Relaxed crystal structures

Re3Os (P63/mmc), relaxed in r2SCAN:
{"group": "P6_3/mmc", "cell": {"a": 5.517, "c": 4.401}, "sites": [["Re", "6h", 0.8344, 0.6688, 0.25], ["Os", "2c", "1/3", "2/3", 0.25]]}

LiOsPt2 (P-6m2), relaxed in r2SCAN:
{"group": "P-6m2", "cell": {"a": 2.726, "c": 8.876}, "sites": [["Li", "1a", 0, 0, 0], ["Pt", "2h", "1/3", "2/3", 0.247], ["Os", "1b", 0, 0, 0.5]]}

LiPt3 (P-6m2), relaxed in r2SCAN:
{"group": "P-6m2", "cell": {"a": 2.716, "c": 9.122}, "sites": [["Li", "1a", 0, 0, 0], ["Pt", "2h", "1/3", "2/3", 0.233], ["Pt", "1b", 0, 0, 0.5]]}

LiReOs4Ir2 (P-6m2), relaxed in r2SCAN:
{"group": "P-6m2", "cell": {"a": 2.732, "c": 17.419}, "sites": [["Li", "1a", 0, 0, 0], ["Ir", "2h", "1/3", "2/3", 0.1276], ["Os", "2g", 0, 0, 0.2516], ["Os", "2h", "1/3", "2/3", 0.3739], ["Re", "1b", 0, 0, 0.5]]}

Li2OsIr4Zn (P-6m2), relaxed in r2SCAN:
{"group": "P-6m2", "cell": {"a": 2.718, "c": 17.279}, "sites": [["Os", "1a", 0, 0, 0], ["Ir", "2h", "1/3", "2/3", 0.1237], ["Li", "2g", 0, 0, 0.2528], ["Ir", "2h", "1/3", "2/3", 0.3796], ["Zn", "1b", 0, 0, 0.5]]}

Os2PtB (P-3m1), relaxed in r2SCAN:
{"group": "P-3m1", "cell": {"a": 2.818, "c": 14.626}, "sites": [["Pt", "2d", "1/3", "2/3", 0.0838], ["B", "2d", "2/3", "1/3", 0.1806], ["Os", "2d", "1/3", "2/3", 0.2811], ["Os", "2d", "2/3", "1/3", 0.4279]]}

Re2Os5C (P-6m2), relaxed in r2SCAN:
{"group": "P-6m2", "cell": {"a": 2.779, "c": 15.673}, "sites": [["C", "1a", 0, 0, 0], ["Re", "2h", "1/3", "2/3", 0.0893], ["Os", "2g", 0, 0, 0.2253], ["Os", "2h", "1/3", "2/3", 0.3643], ["Os", "1b", 0, 0, 0.5]]}

Re4Os2PdC (P-6m2), relaxed in r2SCAN:
{"group": "P-6m2", "cell": {"a": 2.783, "c": 15.917}, "sites": [["C", "1a", 0, 0, 0], ["Re", "2h", "1/3", "2/3", 0.0881], ["Os", "2g", 0, 0, 0.2243], ["Re", "2h", "1/3", "2/3", 0.3577], ["Pd", "1b", 0, 0, 0.5]]}

Re3Os4N (P-6m2), relaxed in r2SCAN:
{"group": "P-6m2", "cell": {"a": 2.771, "c": 15.794}, "sites": [["N", "1a", 0, 0, 0], ["Re", "2h", "1/3", "2/3", 0.0907], ["Os", "2g", 0, 0, 0.2245], ["Os", "2h", "1/3", "2/3", 0.364], ["Re", "1b", 0, 0, 0.5]]}

Os2Au3Al3 (P4/mmm), relaxed in r2SCAN:
{"group": "P4/mmm", "cell": {"a": 3.045, "c": 13.005}, "sites": [["Al", "1a", 0, 0, 0], ["Os", "2h", 0.5, 0.5, 0.1145], ["Al", "2g", 0, 0, 0.2189], ["Au", "2h", 0.5, 0.5, 0.3455], ["Au", "1b", 0, 0, 0.5]]}

Os2Ag3Al3 (P4/mmm), relaxed in r2SCAN:
{"group": "P4/mmm", "cell": {"a": 3.028, "c": 13.167}, "sites": [["Al", "1a", 0, 0, 0], ["Os", "2h", 0.5, 0.5, 0.1146], ["Al", "2g", 0, 0, 0.2172], ["Ag", "2h", 0.5, 0.5, 0.3509], ["Ag", "1b", 0, 0, 0.5]]}

RuOsAu3Al3 (P4mm), relaxed in PBEsol:
{"group": "P4mm", "cell": {"a": 3.03, "c": 12.884}, "sites": [["Al", "1a", 0, 0, 0], ["Os", "1b", 0.5, 0.5, 0.1157], ["Al", "1a", 0, 0, 0.2229], ["Au", "1b", 0.5, 0.5, 0.3494], ["Au", "1a", 0, 0, 0.5021], ["Au", "1b", 0.5, 0.5, 0.6548], ["Al", "1a", 0, 0, 0.7813], ["Ru", "1b", 0.5, 0.5, 0.8854]]}

Os2CuAu2Al3 (P4/mmm), relaxed in PBEsol:
{"group": "P4/mmm", "cell": {"a": 3.074, "c": 11.925}, "sites": [["Al", "1a", 0, 0, 0], ["Os", "2h", 0.5, 0.5, 0.1241], ["Al", "2g", 0, 0, 0.2365], ["Au", "2h", 0.5, 0.5, 0.3722], ["Cu", "1b", 0, 0, 0.5]]}

Os2AgAu2Al3 (P4/mmm), relaxed in PBEsol:
{"group": "P4/mmm", "cell": {"a": 3.026, "c": 12.945}, "sites": [["Al", "1a", 0, 0, 0], ["Os", "2h", 0.5, 0.5, 0.1151], ["Al", "2g", 0, 0, 0.2227], ["Au", "2h", 0.5, 0.5, 0.3489], ["Ag", "1b", 0, 0, 0.5]]}

Os2Au3GaAl2 (P4/mmm), relaxed in PBEsol:
{"group": "P4/mmm", "cell": {"a": 3.042, "c": 12.884}, "sites": [["Ga", "1a", 0, 0, 0], ["Os", "2h", 0.5, 0.5, 0.1156], ["Al", "2g", 0, 0, 0.2237], ["Au", "2h", 0.5, 0.5, 0.3487], ["Au", "1b", 0, 0, 0.5]]}

FeOsAu3Al3 (P4mm), relaxed in r2SCAN:
{"group": "P4mm", "cell": {"a": 3.033, "c": 12.866}, "sites": [["Al", "1a", 0, 0, 0], ["Os", "1b", 0.5, 0.5, 0.1114], ["Al", "1a", 0, 0, 0.2203], ["Au", "1b", 0.5, 0.5, 0.3475], ["Au", "1a", 0, 0, 0.5042], ["Au", "1b", 0.5, 0.5, 0.662], ["Al", "1a", 0, 0, 0.7868], ["Fe", "1b", 0.5, 0.5, 0.8894]]}

Os2AgAu2Al3 (P4mm), relaxed in r2SCAN:
{"group": "P4mm", "cell": {"a": 3.04, "c": 13.05}, "sites": [["Al", "1a", 0, 0, 0], ["Os", "1b", 0.5, 0.5, 0.1144], ["Al", "1a", 0, 0, 0.2188], ["Au", "1b", 0.5, 0.5, 0.3453], ["Au", "1a", 0, 0, 0.5005], ["Ag", "1b", 0.5, 0.5, 0.649], ["Al", "1a", 0, 0, 0.7828], ["Os", "1b", 0.5, 0.5, 0.8851]]}
